Relaxed structures: F-43m BeTe(110) on I23 Bi12SiO20(110)

6 cells of BeTe(110) on 2 of Bi12SiO20(110), with [1-1-1] along [001]; the film is strained by +3.0% and +3.0% in the plane and −1.1% along its normal. The learned potential PET-MAD placed the film on the substrate, for up to three pairs of terminations. DFT then relaxed up to 6 Å on each side of the interface, with the rest of the substrate held and the rest of the film rigid, and the same atoms of each slab alone.

The interface (60 Be, 72 Bi, 120 O, 6 Si and 60 Te atoms), relaxed in r2SCAN+rVV10:
318
Lattice="5.814 8.2222 0 -11.6279 8.2222 0 0 0 53.76" pbc="T T F"
Bi -8.158 11.415 6.572
Bi 0.563 11.415 6.572
O -10.034 10.111 6.865
O -1.313 10.111 6.865
O 2.06 4.567 7.17
O -0.847 12.789 7.17
O -6.805 7.924 7.254
O 1.916 7.924 7.254
O -1.049 3.575 7.389
O -3.956 11.798 7.389
Bi -8.961 8.337 7.722
Bi -0.24 8.337 7.722
Bi -2.136 5.397 7.767
Bi -5.043 13.619 7.767
O -3.863 4.258 7.916
O -6.77 12.48 7.916
Bi 0.708 3.273 8.377
O -7.983 10.15 8.361
O 0.738 10.15 8.361
Bi -2.199 11.495 8.377
Bi -6.007 6.467 8.492
Bi 2.714 6.467 8.492
O -3.459 7.287 8.63
O -6.366 15.509 8.63
Bi -5.758 10.012 8.856
Bi 2.963 10.012 8.856
O -8.087 5.914 9.013
O 0.634 5.914 9.013
O -9.971 8.286 9.783
O -1.25 8.286 9.783
O -0.622 1.466 9.892
O -1.805 5.017 9.852
Si -2.925 8.161 9.885
O -3.529 9.688 9.892
O -4.712 13.239 9.852
Si -5.832 16.383 9.885
O -6.33 8.221 9.952
O 2.391 8.221 9.952
O -3.435 2.652 10.725
O -6.342 10.874 10.725
Bi -0.098 6.056 10.947
Bi -3.005 14.278 10.947
Bi -3.665 4.82 11.021
Bi -6.572 13.043 11.021
O -3.322 7.436 11.304
Bi -8.823 10.217 11.254
Bi -0.102 10.217 11.254
O -6.229 15.659 11.304
O 0.613 4.079 11.521
O -2.294 12.301 11.521
O -6.443 6.166 11.768
O 2.278 6.166 11.768
Bi -5.858 8.155 12.064
Bi 2.863 8.155 12.064
Bi -0.752 2.686 12.27
Bi -3.659 10.908 12.27
O -7.989 8.681 12.417
O 0.732 8.681 12.417
O -2.28 4.747 12.605
O -5.187 12.969 12.605
O 1.147 1.623 12.709
O -1.76 9.845 12.709
O -8.094 11.727 12.656
O 0.627 11.727 12.656
Bi -10.707 7.75 13.41
Bi -1.986 7.75 13.41
Bi -6.566 4.822 13.508
Bi 2.155 4.822 13.508
O -4.667 5.734 14.209
O 4.054 5.734 14.209
O -0.579 3.543 14.313
O -3.687 8.611 14.262
O 5.034 8.611 14.262
O -3.486 11.766 14.313
O -6.594 7.695 14.501
O 2.127 7.695 14.501
Bi -3.031 4.297 14.649
Bi -5.938 12.519 14.649
Bi -7.8 9.528 14.855
Bi 0.921 9.528 14.855
O -9.501 8.36 15.175
O -0.78 8.36 15.175
O -2.175 6.062 15.363
O -5.082 14.285 15.363
O 2.357 3.333 15.672
Bi -4.893 7.388 15.673
Bi 3.828 7.388 15.673
O -0.55 11.555 15.672
Bi -0.044 2.27 15.879
Bi -2.951 10.492 15.879
Bi -0.044 6.019 15.995
Bi -2.951 14.242 15.995
O -2.175 1.701 16.158
O -5.082 9.923 16.158
Si -5.814 4.111 17.02
O -4.164 4.111 17.02
O -0.535 4.111 17.02
Si 2.907 4.111 17.02
O -6.364 5.667 17.02
O 2.357 5.667 17.02
O -7.574 9.088 17.02
O 1.147 9.088 17.02
O -7.071 12.333 17.02
O -3.442 12.333 17.02
O -9.3 6.739 17.881
O -0.579 6.739 17.881
Bi -5.938 10.187 18.044
Bi 2.783 10.187 18.044
Bi -9.473 8.937 18.16
Bi -0.752 8.937 18.16
O 2.357 3.333 18.367
Bi -3.031 6.071 18.366
O -0.55 11.555 18.367
Bi -5.938 14.294 18.366
O -5.187 8.193 18.676
O 3.534 8.193 18.676
O -0.579 2.051 18.864
O -3.486 10.273 18.864
Bi -0.044 4.044 19.184
Bi -2.951 12.266 19.184
Bi -6.566 6.797 19.391
Bi 2.155 6.797 19.391
O -2.175 4.57 19.538
O -5.082 12.792 19.538
O -8.094 8.858 19.726
O 0.627 8.858 19.726
O -4.667 5.734 19.83
O 4.054 5.734 19.83
O -2.28 7.616 19.777
O -5.187 15.838 19.777
Bi -4.893 3.639 20.531
Bi -7.8 11.861 20.531
Bi -0.752 0.711 20.629
Bi -3.659 8.933 20.629
O 1.147 1.623 21.33
O -1.76 9.845 21.33
O 2.127 4.5 21.383
O -6.393 7.654 21.434
O 2.328 7.654 21.434
O -0.78 12.722 21.383
O -0.78 3.584 21.622
O -3.687 11.806 21.622
Bi -8.845 8.408 21.769
Bi -0.124 8.408 21.769
Bi -1.986 5.417 21.975
Bi -4.893 13.639 21.975
O -3.681 4.207 22.276
O -6.574 12.456 22.287
O -3.531 7.443 22.636
O -7.992 10.136 22.567
O 0.69 10.179 22.555
O 5.207 7.443 22.716
Bi 0.946 3.301 22.787
Bi -1.984 11.495 22.785
Bi -5.866 6.391 23.026
Bi 2.771 6.353 23.017
Bi 2.801 10.094 23.04
O 0.637 5.875 23.24
Bi -5.854 10.104 23.196
O -7.962 5.838 23.394
Si -2.974 8.144 24.009
O -1.335 8.054 24.017
O -1.857 5.019 24.085
O -10.011 8.019 24.055
O 2.345 8.218 24.094
O -3.459 9.695 24.132
O -4.633 13.232 24.15
Si -5.837 16.309 24.099
O -0.456 1.475 24.165
O -6.229 8.201 24.294
O -3.114 2.541 25.016
Bi -0.325 6.162 25.118
O -6.278 10.88 25.085
Bi -3.219 14.472 25.153
Bi -3.614 4.602 25.343
O -3.525 7.255 25.284
Bi -6.646 13.148 25.287
O 5.185 7.369 25.417
O 0.324 4 25.476
O 2.257 6.062 25.825
Bi -0.597 9.87 25.831
Bi -8.354 9.872 26.006
Bi -0.688 2.3 26.166
O -6.27 6.219 26.193
Bi 2.664 8.076 26.241
O -2.432 12.411 26.211
Bi -5.26 8.041 26.361
O 0.608 8.353 26.499
O -8.184 11.907 26.545
O 0.434 11.663 26.597
Bi -4.155 11.27 26.772
O -5.262 13.034 26.848
O 1.301 2.035 26.913
O -2.203 4.633 26.928
Bi 1.634 4.424 27.286
O -1.774 9.681 27.533
O -7.183 9.162 27.641
Bi -0.854 12.927 27.578
Be -2.633 4.78 28.345
Be -1.969 9.151 28.91
Te -3.544 6.98 29.071
Be -7.651 9.035 29.085
Te -3.442 2.638 29.239
Te -9.199 7.033 29.253
Te 2.646 6.957 29.456
Te -8.93 11.127 29.732
Te -3.362 11.221 29.655
Be 3.697 9.055 29.965
Be -7.861 13.175 30.072
Be -2.302 13.343 30.089
Te -0.411 4.931 31.207
Te -0.455 8.977 31.152
Be -4.714 7.009 31.262
Te -6.189 9.003 31.257
Be 1.035 10.962 31.294
Te -0.27 0.863 31.407
Te -6.131 4.921 31.389
Be 0.966 6.932 31.361
Be -4.668 15.258 31.35
Be 1.044 3.007 31.484
Be -4.878 11.059 31.524
Te -6.07 13.211 31.522
Be -1.8 4.924 33.231
Be -1.816 8.989 33.245
Te -3.296 2.861 33.286
Te -9.05 6.998 33.335
Te -3.268 6.965 33.267
Te 2.508 7.003 33.319
Be -7.624 9.042 33.287
Be 3.952 9.043 33.344
Te -9.066 11.103 33.398
Te -3.251 11.061 33.355
Be -1.845 13.142 33.355
Be -7.697 13.186 33.392
Te -0.365 0.813 35.287
Be 1.067 2.866 35.288
Te -6.179 4.924 35.287
Te -0.365 4.924 35.287
Be -4.747 6.978 35.288
Be 1.067 6.978 35.288
Te -6.179 9.035 35.287
Te -0.365 9.035 35.287
Be -4.747 11.089 35.288
Be 1.067 11.089 35.288
Te -6.179 13.146 35.287
Be -4.747 15.2 35.288
Te -3.272 2.868 37.26
Be -1.84 4.922 37.261
Te -9.086 6.979 37.26
Te -3.272 6.979 37.26
Te 2.542 6.979 37.26
Be -7.654 9.033 37.261
Be -1.84 9.033 37.261
Be 3.974 9.033 37.261
Te -9.086 11.091 37.26
Te -3.272 11.091 37.26
Be -7.654 13.144 37.261
Be -1.84 13.144 37.261
Te -0.365 0.813 39.233
Be 1.067 2.866 39.235
Te -6.179 4.924 39.233
Te -0.365 4.924 39.233
Be -4.747 6.978 39.235
Be 1.067 6.978 39.235
Te -6.179 9.035 39.233
Te -0.365 9.035 39.233
Be -4.747 11.089 39.235
Be 1.067 11.089 39.235
Te -6.179 13.146 39.233
Be -4.747 15.2 39.235
Te -3.272 2.868 41.207
Be -1.84 4.922 41.208
Te -9.086 6.979 41.207
Te -3.272 6.979 41.207
Te 2.542 6.979 41.207
Be -7.654 9.033 41.208
Be -1.84 9.033 41.208
Be 3.974 9.033 41.208
Te -9.086 11.091 41.207
Te -3.272 11.091 41.207
Be -7.654 13.144 41.208
Be -1.84 13.144 41.208
Te -0.374 0.814 43.172
Be 1.056 2.87 43.16
Te -6.188 4.925 43.172
Te -0.374 4.925 43.172
Be -4.758 6.981 43.16
Be 1.056 6.981 43.16
Te -6.188 9.036 43.172
Te -0.374 9.036 43.172
Be -4.758 11.092 43.16
Be 1.056 11.092 43.16
Te -6.188 13.147 43.172
Be -4.758 15.203 43.16
Te -3.259 2.87 45.135
Te -9.073 6.981 45.135
Te -3.259 6.981 45.135
Te 2.555 6.981 45.135
Te -9.073 11.092 45.135
Te -3.259 11.092 45.135
Be -1.831 4.927 45.187
Be -7.645 9.038 45.187
Be -1.831 9.038 45.187
Be 3.983 9.038 45.187
Be -7.645 13.149 45.187
Be -1.831 13.149 45.187
Be 0.66 2.868 46.601
Be -5.154 6.979 46.601
Be 0.66 6.979 46.601
Be -5.154 11.09 46.601
Be 0.66 11.09 46.601
Be -5.154 15.201 46.601
Te -0.441 0.812 47.203
Te -6.254 4.923 47.203
Te -0.441 4.923 47.203
Te -6.255 9.034 47.203
Te -0.441 9.034 47.203
Te -6.254 13.145 47.203

The strained slab of F-43m BeTe(110) alone (60 Be and 60 Te atoms), relaxed in r2SCAN+rVV10:
120
Lattice="5.814 8.2222 0 -11.6279 8.2222 0 0 0 32" pbc="T T F"
Te -3.343 2.849 7.045
Te -9.156 6.962 7.045
Te -3.343 6.963 7.045
Te 2.471 6.963 7.045
Te -9.156 11.072 7.045
Te -3.343 11.072 7.045
Be -2.241 4.906 7.649
Be -8.053 9.017 7.647
Be -2.239 9.018 7.646
Be 3.575 9.018 7.646
Be -8.055 13.129 7.649
Be -2.24 13.128 7.647
Te -0.347 0.798 9.11
Be 1.078 2.854 9.06
Te -6.161 4.91 9.11
Te -0.347 4.91 9.111
Be -4.736 6.965 9.059
Be 1.078 6.966 9.059
Te -6.161 9.021 9.11
Te -0.347 9.021 9.11
Be -4.736 11.076 9.059
Be 1.078 11.077 9.059
Te -6.161 13.132 9.111
Be -4.736 15.188 9.059
Te -3.275 2.852 11.071
Be -1.843 4.908 11.085
Te -9.089 6.963 11.072
Te -3.275 6.964 11.071
Te 2.539 6.964 11.072
Be -7.657 9.019 11.085
Be -1.842 9.019 11.085
Be 3.972 9.019 11.085
Te -9.088 11.074 11.072
Te -3.275 11.074 11.072
Be -7.657 13.13 11.085
Be -1.843 13.13 11.085
Te -0.36 0.795 13.039
Be 1.072 2.849 13.04
Te -6.174 4.907 13.039
Te -0.36 4.907 13.039
Be -4.742 6.96 13.04
Be 1.072 6.96 13.04
Te -6.174 9.018 13.039
Te -0.36 9.018 13.039
Be -4.742 11.071 13.04
Be 1.073 11.071 13.04
Te -6.174 13.129 13.039
Be -4.742 15.182 13.04
Te -3.267 2.851 15.012
Be -1.835 4.904 15.013
Te -9.081 6.962 15.012
Te -3.267 6.962 15.012
Te 2.547 6.962 15.012
Be -7.649 9.016 15.013
Be -1.835 9.016 15.013
Be 3.979 9.016 15.013
Te -9.081 11.073 15.012
Te -3.267 11.073 15.012
Be -7.649 13.127 15.013
Be -1.834 13.127 15.013
Te -0.36 0.795 16.985
Be 1.072 2.849 16.987
Te -6.174 4.907 16.985
Te -0.36 4.907 16.985
Be -4.742 6.96 16.987
Be 1.072 6.96 16.987
Te -6.174 9.018 16.985
Te -0.36 9.018 16.985
Be -4.742 11.071 16.987
Be 1.073 11.071 16.987
Te -6.174 13.129 16.985
Be -4.742 15.182 16.987
Te -3.267 2.851 18.959
Be -1.835 4.904 18.96
Te -9.081 6.962 18.959
Te -3.267 6.962 18.959
Te 2.547 6.962 18.959
Be -7.649 9.016 18.96
Be -1.835 9.016 18.96
Be 3.979 9.016 18.96
Te -9.081 11.073 18.959
Te -3.267 11.073 18.959
Be -7.649 13.127 18.96
Be -1.834 13.127 18.96
Te -0.369 0.796 20.924
Be 1.061 2.852 20.912
Te -6.183 4.907 20.924
Te -0.369 4.907 20.924
Be -4.753 6.963 20.912
Be 1.061 6.963 20.912
Te -6.183 9.019 20.924
Te -0.369 9.019 20.924
Be -4.753 11.074 20.912
Be 1.061 11.074 20.912
Te -6.183 13.13 20.924
Be -4.753 15.185 20.912
Te -3.253 2.853 22.887
Be -1.826 4.909 22.939
Te -9.067 6.964 22.887
Te -3.253 6.964 22.887
Te 2.561 6.964 22.887
Be -7.64 9.02 22.939
Be -1.826 9.02 22.939
Be 3.988 9.02 22.939
Te -9.067 11.075 22.887
Te -3.253 11.075 22.887
Be -7.64 13.131 22.939
Be -1.826 13.131 22.939
Be 0.666 2.851 24.353
Be -5.149 6.962 24.353
Be 0.665 6.962 24.353
Be -5.149 11.073 24.353
Be 0.665 11.073 24.353
Be -5.149 15.184 24.353
Te -0.435 0.794 24.955
Te -6.249 4.906 24.955
Te -0.435 4.906 24.955
Te -6.249 9.017 24.955
Te -0.435 9.017 24.955
Te -6.249 13.128 24.955
